Relaxed structures: I4/mcm Zr2Si(101) on F-43m GaP(110)

3 cells of Zr2Si(101) on 4 of GaP(110), with [010] along [1-1-2]; the film is strained by +4.2% and −4.7% in the plane and +0.2% along its normal. The learned potential PET-MAD placed the film on the substrate, for up to three pairs of terminations. DFT then relaxed up to 6 Å on each side of the interface, with the rest of the substrate held and the rest of the film rigid, and the same atoms of each slab alone.

The interface (40 Ga, 40 P, 18 Si and 36 Zr atoms), relaxed in r2SCAN+rVV10:
134
Lattice="3.8427 5.4344 0 -11.5282 5.4344 0 0 0 44.8" pbc="T T F"
P -0.006 1.202 7.285
P -7.692 6.637 7.285
P -3.849 6.637 7.285
P -0.006 6.637 7.285
Ga -1.927 2.338 7.885
Ga -9.613 7.773 7.885
Ga -5.77 7.773 7.885
Ga -1.927 7.773 7.885
Ga 0 0.001 9.334
Ga -7.686 5.435 9.334
Ga -3.843 5.435 9.334
Ga -0.001 5.435 9.334
P -5.766 4.078 9.42
P -1.923 4.078 9.42
P 1.919 4.078 9.42
P -5.766 9.512 9.42
P -0.001 1.336 11.312
Ga -1.92 2.704 11.349
P -7.686 6.77 11.312
P -3.843 6.77 11.312
P -0.001 6.77 11.312
Ga -9.606 8.138 11.349
Ga -5.763 8.138 11.349
Ga -1.92 8.138 11.349
Ga 0 0 13.248
P -5.764 4.076 13.248
P -1.921 4.076 13.248
P 1.921 4.076 13.248
Ga -7.685 5.434 13.248
Ga -3.843 5.434 13.248
Ga 0 5.434 13.248
P -5.764 9.51 13.248
P 0 1.359 15.169
Ga -5.764 2.717 15.169
Ga -1.921 2.717 15.169
Ga 1.921 2.717 15.169
P -7.685 6.793 15.169
P -3.843 6.793 15.169
P 0 6.793 15.169
Ga -5.764 8.152 15.169
Ga 0 0 17.09
P -5.764 4.076 17.09
P -1.921 4.076 17.09
P 1.921 4.076 17.09
Ga -7.685 5.434 17.09
Ga -3.843 5.434 17.09
Ga 0 5.434 17.09
P -5.764 9.51 17.09
P 0 1.359 19.012
Ga -5.764 2.717 19.012
Ga -1.921 2.717 19.012
Ga 1.921 2.717 19.012
P -7.685 6.793 19.012
P -3.843 6.793 19.012
P 0 6.793 19.012
Ga -5.764 8.152 19.012
P 1.891 4.042 20.929
P -5.785 4.108 20.933
P -1.889 4.104 20.919
Ga -7.731 5.416 20.928
Ga -3.832 5.437 20.945
Ga 3.809 5.395 20.927
Ga 0.016 5.451 20.908
P -5.798 9.468 20.963
P 0.035 6.981 22.693
Ga 1.806 2.647 22.829
P -0.042 1.235 22.895
Ga -5.779 2.793 22.879
Ga -1.812 2.795 22.868
P -7.784 6.743 22.875
P -3.837 6.797 22.88
Ga -5.827 8.058 22.871
P 1.689 4.059 24.662
Ga 0.11 5.934 24.704
P -1.725 4.251 24.755
Ga -7.878 5.374 24.79
Ga -7.791 10.699 24.813
P -5.825 4.036 24.909
Ga -3.783 5.555 24.89
P -5.811 9.129 24.964
Zr -2.631 2.656 26.615
Zr -3.745 8.213 26.562
Zr -8.853 8.231 26.686
Zr 0.17 4.833 27.129
Si 2.755 5.826 27.074
Si -2.429 5.797 27.151
Si -7.496 5.868 27.172
Zr -10.064 4.998 27.259
Zr -4.996 4.877 27.401
Zr 0.154 2.207 28.649
Zr -1.148 7.608 28.678
Zr -6.224 7.675 28.675
Si -2.433 1.285 29.033
Si -3.712 6.727 29.02
Si -8.825 6.766 29.063
Zr -7.506 4.184 29.375
Zr -2.393 4.161 29.35
Zr 2.782 4.213 29.373
Zr -5.03 4.895 30.745
Zr 0.085 4.895 30.735
Zr -10.142 4.926 30.76
Si -3.696 2.371 31.117
Si 1.427 2.394 31.112
Si -4.987 7.816 31.13
Zr -1.131 1.529 31.487
Zr -7.538 6.975 31.503
Zr -2.413 6.966 31.489
Zr -7.524 4.258 32.765
Zr -2.401 4.258 32.765
Zr 2.723 4.258 32.765
Si -4.96 3.4 33.173
Si 0.163 3.4 33.173
Si -6.242 8.834 33.173
Zr -10.044 6.295 33.524
Zr -4.921 6.295 33.524
Zr 0.203 6.295 33.524
Zr -1.168 1.593 34.891
Zr -7.573 7.028 34.891
Zr -2.449 7.028 34.891
Si -6.236 4.482 35.238
Si -1.112 4.482 35.238
Si -7.517 9.917 35.238
Zr -3.665 3.613 35.666
Zr 1.459 3.613 35.666
Zr -4.946 9.047 35.666
Zr -10.027 6.271 36.839
Zr -4.903 6.271 36.839
Zr 0.22 6.271 36.839
Si -7.45 5.519 37.36
Si -2.327 5.519 37.36
Si 2.797 5.519 37.36
Zr -6.194 2.974 37.541
Zr -1.071 2.974 37.541
Zr -7.475 8.409 37.541

The strained slab of I4/mcm Zr2Si(101) alone (18 Si and 36 Zr atoms), relaxed in r2SCAN+rVV10:
54
Lattice="3.8427 5.4344 0 -11.5282 5.4344 0 0 0 24" pbc="T T F"
Zr -2.512 2.761 6.609
Zr -8.917 8.196 6.609
Zr -3.793 8.195 6.609
Si -7.624 5.689 6.81
Si -2.501 5.689 6.81
Si 2.623 5.689 6.81
Zr -10.183 4.909 7.287
Zr -5.06 4.909 7.288
Zr 0.064 4.909 7.288
Zr 0.113 2.136 8.456
Zr -6.292 7.571 8.456
Zr -1.168 7.571 8.456
Si -2.444 1.255 8.91
Si -8.848 6.689 8.91
Si -3.724 6.689 8.91
Zr -7.522 4.15 9.248
Zr -2.398 4.15 9.248
Zr 2.725 4.15 9.248
Zr -10.187 4.886 10.619
Zr -5.064 4.886 10.619
Zr 0.06 4.886 10.619
Si -3.732 2.341 10.963
Si 1.391 2.341 10.963
Si -5.013 7.776 10.963
Zr -1.17 1.511 11.379
Zr -7.574 6.946 11.379
Zr -2.451 6.946 11.379
Zr -7.555 4.227 12.631
Zr -2.432 4.227 12.631
Zr 2.692 4.227 12.631
Si -4.992 3.369 13.039
Si 0.132 3.369 13.039
Si -6.272 8.803 13.039
Zr -10.075 6.264 13.39
Zr -4.952 6.264 13.39
Zr 0.172 6.264 13.39
Zr -1.199 1.562 14.757
Zr -7.604 6.997 14.757
Zr -2.48 6.997 14.757
Si -6.267 4.452 15.104
Si -1.143 4.452 15.104
Si -7.548 9.886 15.104
Zr -3.696 3.582 15.532
Zr 1.428 3.582 15.532
Zr -4.977 9.017 15.532
Zr -10.058 6.241 16.705
Zr -4.934 6.241 16.705
Zr 0.189 6.241 16.705
Si -7.481 5.488 17.226
Si -2.358 5.488 17.226
Si 2.766 5.488 17.226
Zr -6.225 2.943 17.407
Zr -1.102 2.943 17.407
Zr -7.506 8.378 17.407
